Relaxed surfaces of Sr3Zn4Sn4 (Immm)

Miller indices refer to the conventional cell with roughly a = 4.6 Å, b = 4.7 Å, c = 27.3 Å. A slab's termination, or an adsorbate's site, needn't be the most stable one. Unless it was free, the lattice is the bulk crystal's, which may come from another functional.

A (017) slab (12 Sn, 9 Sr and 12 Zn atoms), relaxed in RPBE with the first 11 atoms held:
33
Lattice="4.7048 0 0 2.3524 21.7099 0 0 0 23.0135" pbc="T T F"
Zn 2.352 20.945 10.749
Zn 4.705 14.565 10.962
Sn 4.705 2.066 11.074
Sn 2.352 8.247 11.101
Sr 2.352 17.361 11.33
Sr 4.705 11.011 11.507
Sr 2.352 4.661 11.684
Sn 2.352 13.775 11.913
Sn 4.705 19.956 11.939
Zn 4.705 7.457 12.052
Zn 2.352 1.077 12.265
Sn 2.352 4.637 8.021
Sn 2.352 20.205 7.955
Zn 2.352 17.483 8.065
Zn 4.705 11.122 8.279
Sr 2.352 13.631 8.446
Sr 4.705 7.169 8.479
Sn 2.352 9.794 8.48
Sr 2.352 0.975 8.738
Sn 4.705 16.143 8.682
Zn 4.705 3.734 8.879
Zn 4.705 19.078 9.137
Zn 4.705 2.943 13.877
Zn 4.705 18.287 14.134
Sn 4.705 5.879 14.331
Sr 2.352 21.046 14.275
Sn 2.352 12.228 14.534
Sr 4.705 14.852 14.535
Sr 2.352 8.391 14.567
Zn 4.705 10.899 14.734
Zn 2.352 4.539 14.949
Sn 2.352 17.384 14.993
Sn 2.352 1.816 15.059

A (017) slab (12 Sn, 9 Sr and 12 Zn atoms), relaxed in RPBE with the first 18 atoms held:
33
Lattice="4.7048 0 0 2.3524 21.7099 0 0 0 23.0135" pbc="T T F"
Sn 2.352 20.205 6.705
Sn 2.352 4.637 6.771
Zn 2.352 17.483 6.815
Zn 4.705 11.122 7.029
Sr 4.705 7.169 7.229
Sn 2.352 9.794 7.23
Sr 2.352 13.631 7.196
Sn 4.705 16.143 7.432
Sr 2.352 0.975 7.488
Zn 4.705 3.734 7.629
Zn 4.705 19.078 7.887
Zn 2.352 20.945 9.499
Zn 4.705 14.565 9.712
Sn 4.705 2.066 9.824
Sn 2.352 8.247 9.851
Sr 2.352 17.361 10.08
Sr 4.705 11.011 10.257
Sr 2.352 4.661 10.434
Sn 4.705 20.011 10.684
Sn 2.352 13.678 10.794
Zn 4.705 7.473 10.964
Zn 2.352 1.19 11.16
Zn 4.705 2.879 12.64
Zn 4.705 18.275 12.834
Sr 2.352 21.023 13.043
Sn 4.705 5.811 13.148
Sr 2.352 8.342 13.341
Sr 4.705 14.834 13.341
Sn 2.352 12.189 13.417
Zn 4.705 10.852 13.497
Sn 2.352 17.362 13.713
Zn 2.352 4.5 13.759
Sn 2.352 1.793 13.945

A (017) slab with H added as an adsorbate (1 H, 24 Sn, 18 Sr and 24 Zn atoms), relaxed in RPBE with the first 36 atoms held:
67
Lattice="9.4096 0 0 2.3524 21.7099 0 0 0 23.0135" pbc="T T F"
Sn 2.352 20.205 6.705
Sn 7.057 20.205 6.705
Sn 2.352 4.637 6.771
Sn 7.057 4.637 6.771
Zn 2.352 17.483 6.815
Zn 7.057 17.483 6.815
Zn 4.705 11.122 7.029
Zn 9.41 11.122 7.029
Sr 4.705 7.169 7.229
Sr 9.41 7.169 7.229
Sn 2.352 9.794 7.23
Sn 7.057 9.794 7.23
Sr 2.352 13.631 7.196
Sr 7.057 13.631 7.196
Sn 4.705 16.143 7.432
Sn 9.41 16.143 7.432
Sr 2.352 0.975 7.488
Sr 7.057 0.975 7.488
Zn 4.705 3.734 7.629
Zn 9.41 3.734 7.629
Zn 4.705 19.078 7.887
Zn 9.41 19.078 7.887
Zn 2.352 20.945 9.499
Zn 7.057 20.945 9.499
Zn 4.705 14.565 9.712
Zn 9.41 14.565 9.712
Sn 4.705 2.066 9.824
Sn 9.41 2.066 9.824
Sn 2.352 8.247 9.851
Sn 7.057 8.247 9.851
Sr 2.352 17.361 10.08
Sr 7.057 17.361 10.08
Sr 4.705 11.011 10.257
Sr 9.41 11.011 10.257
Sr 2.352 4.661 10.434
Sr 7.057 4.661 10.434
Sn 4.705 20.015 10.688
Sn 9.409 20.005 10.687
Sn 2.35 13.689 10.764
Sn 7.06 13.689 10.764
Zn 4.705 7.399 10.887
Zn 9.41 7.498 11.009
Zn 2.352 1.189 11.141
Zn 7.057 1.179 11.134
Zn 4.703 2.839 12.66
Zn 9.411 2.888 12.66
Zn 4.705 18.246 12.815
Zn 9.41 18.239 12.821
Sr 2.354 21.009 13.046
Sr 7.055 21.01 13.046
Sn 4.705 5.745 13.068
Sn 9.41 5.845 13.179
Sn 2.318 12.118 13.3
Sn 7.092 12.118 13.298
Sr 4.706 14.764 13.343
Sr 9.409 14.766 13.324
Sr 2.478 8.351 13.4
Sr 6.931 8.351 13.4
Zn 9.41 10.699 13.503
Zn 4.705 10.942 13.607
Zn 7.076 4.482 13.747
Sn 2.355 17.32 13.697
Sn 7.055 17.324 13.701
Zn 2.334 4.484 13.752
Sn 2.344 1.778 13.927
Sn 7.065 1.774 13.919
H 4.705 9.41 14.35

A (017) slab with H added as an adsorbate (1 H, 24 Sn, 18 Sr and 24 Zn atoms), relaxed in RPBE with the first 36 atoms held:
67
Lattice="9.4096 0 0 2.3524 21.7099 0 0 0 23.0135" pbc="T T F"
Sn 2.352 20.205 6.705
Sn 7.057 20.205 6.705
Sn 2.352 4.637 6.771
Sn 7.057 4.637 6.771
Zn 2.352 17.483 6.815
Zn 7.057 17.483 6.815
Zn 4.705 11.122 7.029
Zn 9.41 11.122 7.029
Sr 4.705 7.169 7.229
Sr 9.41 7.169 7.229
Sn 2.352 9.794 7.23
Sn 7.057 9.794 7.23
Sr 2.352 13.631 7.196
Sr 7.057 13.631 7.196
Sn 4.705 16.143 7.432
Sn 9.41 16.143 7.432
Sr 2.352 0.975 7.488
Sr 7.057 0.975 7.488
Zn 4.705 3.734 7.629
Zn 9.41 3.734 7.629
Zn 4.705 19.078 7.887
Zn 9.41 19.078 7.887
Zn 2.352 20.945 9.499
Zn 7.057 20.945 9.499
Zn 4.705 14.565 9.712
Zn 9.41 14.565 9.712
Sn 4.705 2.066 9.824
Sn 9.41 2.066 9.824
Sn 2.352 8.247 9.851
Sn 7.057 8.247 9.851
Sr 2.352 17.361 10.08
Sr 7.057 17.361 10.08
Sr 4.705 11.011 10.257
Sr 9.41 11.011 10.257
Sr 2.352 4.661 10.434
Sr 7.057 4.661 10.434
Sn 4.71 20.022 10.71
Sn 9.405 20.023 10.71
Sn 2.352 13.686 10.821
Sn 7.057 13.669 10.778
Zn 4.704 7.479 10.967
Zn 9.41 7.479 10.967
Zn 2.346 1.198 11.121
Zn 7.063 1.199 11.121
Zn 9.41 2.896 12.649
Zn 4.704 2.908 12.664
Zn 4.604 18.216 12.756
Zn 9.513 18.212 12.751
Sr 2.352 21.024 13.049
Sr 7.057 21.125 13.065
Sn 4.705 5.832 13.158
Sn 9.409 5.833 13.157
Sr 2.351 8.349 13.348
Sr 7.058 8.357 13.339
Sr 4.788 14.833 13.344
Sr 9.328 14.832 13.344
Sn 7.056 12.169 13.397
Zn 4.689 10.855 13.496
Zn 9.425 10.858 13.495
Sn 2.353 12.229 13.456
Zn 2.35 4.512 13.747
Zn 7.059 4.511 13.747
Sn 7.058 17.656 13.682
Sn 2.353 17.225 13.757
Sn 2.339 1.809 13.918
Sn 7.069 1.809 13.918
H 7.058 15.923 14.39

A (017) slab with OH added as an adsorbate (1 H, 1 O, 24 Sn, 18 Sr and 24 Zn atoms), relaxed in RPBE with the first 36 atoms held:
68
Lattice="9.4096 0 0 2.3524 21.7099 0 0 0 23.0135" pbc="T T F"
Sn 2.352 20.205 6.705
Sn 7.057 20.205 6.705
Sn 2.352 4.637 6.771
Sn 7.057 4.637 6.771
Zn 2.352 17.483 6.815
Zn 7.057 17.483 6.815
Zn 4.705 11.122 7.029
Zn 9.41 11.122 7.029
Sr 4.705 7.169 7.229
Sr 9.41 7.169 7.229
Sn 2.352 9.794 7.23
Sn 7.057 9.794 7.23
Sr 2.352 13.631 7.196
Sr 7.057 13.631 7.196
Sn 4.705 16.143 7.432
Sn 9.41 16.143 7.432
Sr 2.352 0.975 7.488
Sr 7.057 0.975 7.488
Zn 4.705 3.734 7.629
Zn 9.41 3.734 7.629
Zn 4.705 19.078 7.887
Zn 9.41 19.078 7.887
Zn 2.352 20.945 9.499
Zn 7.057 20.945 9.499
Zn 4.705 14.565 9.712
Zn 9.41 14.565 9.712
Sn 4.705 2.066 9.824
Sn 9.41 2.066 9.824
Sn 2.352 8.247 9.851
Sn 7.057 8.247 9.851
Sr 2.352 17.361 10.08
Sr 7.057 17.361 10.08
Sr 4.705 11.011 10.257
Sr 9.41 11.011 10.257
Sr 2.352 4.661 10.434
Sr 7.057 4.661 10.434
Sn 4.706 20.024 10.688
Sn 9.408 20.016 10.685
Sn 2.352 13.695 10.769
Sn 7.058 13.695 10.767
Zn 4.705 7.384 10.874
Zn 9.41 7.543 11.067
Zn 2.353 1.203 11.161
Zn 7.057 1.196 11.154
Zn 4.704 2.779 12.65
Zn 9.411 2.888 12.659
Zn 4.705 18.25 12.811
Zn 9.411 18.244 12.812
Sn 4.704 5.648 12.993
Sr 2.354 21.005 13.047
Sr 7.056 21 13.054
Sn 9.41 5.839 13.196
Sn 2.232 12.126 13.311
Sn 7.176 12.126 13.309
Sr 4.707 14.787 13.333
Sr 9.408 14.802 13.341
Sr 2.586 8.323 13.473
Sr 6.823 8.322 13.473
Zn 9.408 10.487 13.473
Zn 4.704 11.168 13.597
Zn 7.092 4.447 13.749
Sn 2.355 17.328 13.697
Sn 7.055 17.337 13.702
Zn 2.317 4.448 13.753
Sn 2.338 1.745 13.961
Sn 7.071 1.742 13.953
O 4.705 9.238 14.609
H 4.704 9.416 15.564

A (017) slab (24 Sn, 18 Sr and 24 Zn atoms), relaxed in RPBE with the first 36 atoms held:
66
Lattice="9.4096 0 0 2.3524 21.7099 0 0 0 23.0135" pbc="T T F"
Sn 2.352 20.205 6.705
Sn 7.057 20.205 6.705
Sn 2.352 4.637 6.771
Sn 7.057 4.637 6.771
Zn 2.352 17.483 6.815
Zn 7.057 17.483 6.815
Zn 4.705 11.122 7.029
Zn 9.41 11.122 7.029
Sr 4.705 7.169 7.229
Sr 9.41 7.169 7.229
Sn 2.352 9.794 7.23
Sn 7.057 9.794 7.23
Sr 2.352 13.631 7.196
Sr 7.057 13.631 7.196
Sn 4.705 16.143 7.432
Sn 9.41 16.143 7.432
Sr 2.352 0.975 7.488
Sr 7.057 0.975 7.488
Zn 4.705 3.734 7.629
Zn 9.41 3.734 7.629
Zn 4.705 19.078 7.887
Zn 9.41 19.078 7.887
Zn 2.352 20.945 9.499
Zn 7.057 20.945 9.499
Zn 4.705 14.565 9.712
Zn 9.41 14.565 9.712
Sn 4.705 2.066 9.824
Sn 9.41 2.066 9.824
Sn 2.352 8.247 9.851
Sn 7.057 8.247 9.851
Sr 2.352 17.361 10.08
Sr 7.057 17.361 10.08
Sr 4.705 11.011 10.257
Sr 9.41 11.011 10.257
Sr 2.352 4.661 10.434
Sr 7.057 4.661 10.434
Sn 4.706 20.01 10.684
Sn 9.409 20.009 10.684
Sn 2.353 13.676 10.796
Sn 7.057 13.677 10.796
Zn 4.705 7.482 10.976
Zn 9.41 7.477 10.97
Zn 2.352 1.193 11.142
Zn 7.058 1.191 11.141
Zn 4.705 2.867 12.656
Zn 9.411 2.877 12.651
Zn 4.706 18.27 12.826
Zn 9.41 18.269 12.829
Sr 2.353 21.026 13.036
Sr 7.058 21.016 13.043
Sn 9.41 5.808 13.148
Sn 4.705 5.818 13.159
Sr 9.41 14.828 13.339
Sr 2.348 8.337 13.353
Sr 7.062 8.337 13.353
Sn 2.35 12.202 13.415
Sn 7.058 12.195 13.413
Sr 4.706 14.824 13.351
Zn 4.702 10.847 13.472
Zn 9.411 10.836 13.491
Zn 2.356 4.487 13.749
Zn 7.054 4.487 13.748
Sn 2.354 17.361 13.715
Sn 7.057 17.359 13.713
Sn 2.353 1.785 13.934
Sn 7.058 1.786 13.934

A (114) slab (16 Sn, 12 Sr and 16 Zn atoms), relaxed in r2SCAN+rVV10:
44
Lattice="6.514 0 0 3.2033 14.9735 0 0 0 25.8207" pbc="T T F"
Sn 8.191 7.862 7.836
Sn 3.407 12.1 7.928
Sr 4.903 9.072 8.177
Zn 3.59 6.056 8.441
Zn 6.315 6.063 8.503
Sr 6.505 13.381 8.487
Zn 1.98 1.483 8.598
Sr 4.987 3.002 8.805
Sn 1.728 4.143 8.945
Zn 8.255 10.289 8.886
Sn 3.165 14.758 8.869
Sn 4.94 6.624 10.811
Sn 6.445 10.83 10.767
Zn 4.808 0.316 10.884
Zn 6.775 4.643 11.339
Sr 1.666 7.745 11.288
Zn 3.11 4.664 11.372
Sr 3.208 12.139 11.474
Sr 1.661 1.581 11.689
Zn 4.918 9.036 11.836
Sn 6.515 13.416 12.015
Sn 4.934 2.711 12.121
Sn 1.661 5.178 13.699
Sn 3.283 9.447 13.806
Zn 4.88 13.827 13.984
Sr 4.934 6.308 14.132
Sr 6.59 10.724 14.347
Zn 3.485 3.225 14.448
Sr 4.928 0.144 14.533
Zn 6.333 3.246 14.482
Zn 1.787 7.573 14.937
Sn 1.654 1.265 15.009
Sn 3.352 12.032 15.054
Sn 4.866 3.747 16.876
Zn 8.057 12.574 16.935
Sr 1.608 4.887 17.016
Sn 6.632 8.105 16.951
Zn 4.614 6.406 17.223
Zn 6.794 1.827 17.318
Sr 3.293 9.482 17.334
Zn 3.005 1.833 17.38
Sr 4.894 13.791 17.644
Sn 6.391 10.763 17.893
Sn 4.918 0.028 17.985
